Relaxed surfaces of SmNi2As2 (I4/mmm)

Miller indices refer to the conventional cell with roughly a = 4.0 Å, c = 9.8 Å. A slab's termination, or an adsorbate's site, needn't be the most stable one. Unless it was free, the lattice is the bulk crystal's, which may come from another functional.

A (103) slab (6 As, 6 Ni and 3 Sm atoms), relaxed in RPBE:
15
Lattice="4.1121 0 0 -2.056 7.9748 0 0 0 21.9762" pbc="T T F"
As 0.002 7.11 8.092
Ni 2.058 1.562 8.157
As 0.002 2.581 8.25
Sm 2.057 4.904 8.57
Ni 0.002 0.148 8.805
Ni -0.001 6.341 10.429
As 0.001 3.945 10.814
Sm 2.056 1.614 10.988
As 2.055 7.257 11.162
Ni 2.057 4.861 11.547
Ni -0.002 3.08 13.171
Sm -0.001 6.299 13.406
As -0.002 0.646 13.726
Ni 2.054 1.666 13.819
As 2.054 4.092 13.885

A (103) slab with C added as an adsorbate (12 As, 1 C, 12 Ni and 6 Sm atoms), relaxed in RPBE with the first 16 atoms held:
31
Lattice="8.2241 0 0 -2.056 7.9748 0 0 0 21.9762" pbc="T T F"
As 0.002 7.11 6.842
As 4.114 7.11 6.842
Ni 2.058 1.562 6.907
Ni 6.17 1.562 6.907
As 0.002 2.581 7
As 4.114 2.581 7
Sm 2.057 4.904 7.32
Sm 6.169 4.904 7.32
Ni 0.002 0.148 7.555
Ni 4.114 0.148 7.555
Ni -0.001 6.341 9.179
Ni 4.111 6.341 9.179
As 0.001 3.945 9.564
As 4.113 3.945 9.564
Sm 2.056 1.614 9.738
Sm 6.168 1.614 9.738
As 6.17 7.238 9.943
As 2.055 7.317 9.897
Ni 2.053 4.922 10.237
Ni 6.167 4.664 10.619
C 6.18 3.161 11.851
Ni -0.144 3.076 12.079
Ni 4.287 3.088 12.129
Sm 4.027 6.35 12.16
Sm 0.079 6.391 12.155
As 0.08 0.591 12.594
Ni 6.189 1.432 12.57
Ni 2.074 1.733 12.601
As 2.062 4.087 12.564
As 4.068 0.602 12.673
As 6.183 4.55 13.263

A (103) slab with C added as an adsorbate (12 As, 1 C, 12 Ni and 6 Sm atoms), relaxed in RPBE with the first 16 atoms held:
31
Lattice="8.2241 0 0 -2.056 7.9748 0 0 0 21.9762" pbc="T T F"
As 0.002 7.11 6.842
As 4.114 7.11 6.842
Ni 2.058 1.562 6.907
Ni 6.17 1.562 6.907
As 0.002 2.581 7
As 4.114 2.581 7
Sm 2.057 4.904 7.32
Sm 6.169 4.904 7.32
Ni 0.002 0.148 7.555
Ni 4.114 0.148 7.555
Ni -0.001 6.341 9.179
Ni 4.111 6.341 9.179
As 0.001 3.945 9.564
As 4.113 3.945 9.564
Sm 2.056 1.614 9.738
Sm 6.168 1.614 9.738
As 2.053 7.289 9.915
As 6.168 7.257 9.868
Ni 2.054 4.896 10.27
Ni 6.18 4.88 10.335
Ni -0.033 3.174 11.891
Ni 4.063 2.886 12.031
Sm 4.103 6.226 12.175
Sm -0.019 6.286 12.17
C -0.017 1.43 12.377
As 4.093 0.592 12.51
As 6.082 4.02 12.609
As 2.073 4.08 12.591
Ni 1.825 1.533 12.657
Ni 6.358 1.52 12.651
As 8.198 0.052 13.728

A (103) slab (12 As, 12 Ni and 6 Sm atoms), relaxed in RPBE with the first 16 atoms held:
30
Lattice="8.2241 0 0 -2.056 7.9748 0 0 0 21.9762" pbc="T T F"
As 0.002 7.11 6.842
As 4.114 7.11 6.842
Ni 2.058 1.562 6.907
Ni 6.17 1.562 6.907
As 0.002 2.581 7
As 4.114 2.581 7
Sm 2.057 4.904 7.32
Sm 6.169 4.904 7.32
Ni 0.002 0.148 7.555
Ni 4.114 0.148 7.555
Ni -0.001 6.341 9.179
Ni 4.111 6.341 9.179
As 0.001 3.945 9.564
As 4.113 3.945 9.564
Sm 2.056 1.614 9.738
Sm 6.168 1.614 9.738
As 2.056 7.261 9.912
As 6.168 7.259 9.912
Ni 2.056 4.869 10.284
Ni 6.168 4.867 10.287
Ni 0.003 3.068 11.923
Ni 4.117 3.067 11.924
Sm 0.002 6.295 12.152
Sm 4.113 6.295 12.152
As 0.004 0.642 12.477
As 4.115 0.642 12.48
Ni 2.06 1.658 12.574
Ni 6.172 1.657 12.575
As 2.059 4.087 12.621
As 6.172 4.087 12.625

A (103) slab with O added as an adsorbate (12 As, 12 Ni, 1 O and 6 Sm atoms), relaxed in RPBE with the first 16 atoms held:
31
Lattice="8.2241 0 0 -2.056 7.9748 0 0 0 21.9762" pbc="T T F"
As 0.002 7.11 6.842
As 4.114 7.11 6.842
Ni 2.058 1.562 6.907
Ni 6.17 1.562 6.907
As 0.002 2.581 7
As 4.114 2.581 7
Sm 2.057 4.904 7.32
Sm 6.169 4.904 7.32
Ni 0.002 0.148 7.555
Ni 4.114 0.148 7.555
Ni -0.001 6.341 9.179
Ni 4.111 6.341 9.179
As 0.001 3.945 9.564
As 4.113 3.945 9.564
Sm 2.056 1.614 9.738
Sm 6.168 1.614 9.738
As 6.167 7.236 9.924
As 2.055 7.261 9.918
Ni 2.058 4.862 10.287
Ni 6.169 4.863 10.374
Ni -0.034 3.126 11.911
Ni 4.142 3.176 11.903
Sm 0.122 6.348 12.302
Sm 3.972 6.355 12.302
As 4.124 0.817 12.363
As -0.028 0.666 12.477
As 2.046 3.979 12.539
Ni 2.025 1.642 12.627
Ni 6.186 1.764 12.588
As 6.171 4.194 12.728
O 2.051 5.679 13.467
